Relaxed surfaces of CoCuGa3 (P-3m1)

Miller indices refer to the conventional cell with roughly a = 4.1 Å, c = 9.8 Å. A slab's termination, or an adsorbate's site, needn't be the most stable one. Unless it was free, the lattice is the bulk crystal's, which may come from another functional.

A (11-20) slab with H added as an adsorbate (Co8Cu8Ga24H), relaxed in RPBE with the first 20 atoms held:
41
Lattice="7.1676 0 0 0 10.1064 0 0 0 20.3473" pbc="T T F"
Ga 2.435 0.789 5.728
Ga 0.104 2.782 5.686
Ga 7.064 7.324 5.686
Ga 4.733 9.317 5.728
Cu 4.791 1.836 5.834
Ga 4.726 4.407 5.802
Ga 2.442 5.7 5.802
Cu 2.377 8.27 5.834
Co 2.432 3.224 5.936
Co 4.736 6.883 5.936
Ga 5.991 0.729 7.814
Co 6.034 3.2 7.825
Ga 1.207 4.418 7.844
Ga 5.961 5.688 7.844
Co 1.134 6.906 7.825
Ga 1.177 9.378 7.814
Cu 1.23 1.787 7.941
Ga 3.605 2.835 7.944
Ga 3.562 7.271 7.944
Cu 5.938 8.32 7.941
Cu 4.811 1.792 9.915
Ga 0.02 2.806 9.894
Ga 2.404 5.707 9.933
Ga 7.139 7.268 9.901
Cu 2.334 8.332 9.911
Ga 4.803 4.413 10.028
Co 4.715 6.898 10.023
Ga 4.722 9.357 9.986
Ga 2.395 0.741 10.059
Co 2.434 3.2 10.056
Co 1.148 6.884 11.901
Co 6.088 3.144 11.97
Ga 1.209 4.444 11.951
Cu 5.944 8.239 12.014
Ga 5.947 0.717 12.061
Cu 1.19 1.818 12.065
Ga 6.051 5.673 12.078
Ga 1.148 9.304 12.136
Ga 3.727 2.808 12.174
Ga 3.475 7.296 12.16
H 7.153 2.743 13.097

A (11-20) slab with H added as an adsorbate (Co8Cu8Ga24H), relaxed in RPBE with the first 20 atoms held:
41
Lattice="7.1676 0 0 0 10.1064 0 0 0 20.3473" pbc="T T F"
Ga 2.435 0.789 5.728
Ga 0.104 2.782 5.686
Ga 7.064 7.324 5.686
Ga 4.733 9.317 5.728
Cu 4.791 1.836 5.834
Ga 4.726 4.407 5.802
Ga 2.442 5.7 5.802
Cu 2.377 8.27 5.834
Co 2.432 3.224 5.936
Co 4.736 6.883 5.936
Ga 5.991 0.729 7.814
Co 6.034 3.2 7.825
Ga 1.207 4.418 7.844
Ga 5.961 5.688 7.844
Co 1.134 6.906 7.825
Ga 1.177 9.378 7.814
Cu 1.23 1.787 7.941
Ga 3.605 2.835 7.944
Ga 3.562 7.271 7.944
Cu 5.938 8.32 7.941
Cu 4.826 1.782 9.891
Ga 0.013 2.855 9.92
Ga 7.157 7.318 9.885
Cu 2.364 8.324 9.909
Ga 2.401 0.724 10.009
Co 2.453 3.199 10.03
Ga 4.763 4.415 9.973
Ga 2.365 5.694 9.972
Co 4.73 6.893 10.038
Ga 4.759 9.374 10.032
Co 5.922 3.233 11.948
Co 1.137 6.869 11.897
Cu 1.177 1.83 12.011
Ga 1.187 4.402 12.029
Ga 6.068 5.72 11.984
Cu 5.945 8.267 12.024
Ga 6.001 0.778 12.126
Ga 3.651 2.621 12.122
Ga 1.139 9.306 12.107
Ga 3.461 7.315 12.151
H 5.353 4.256 13
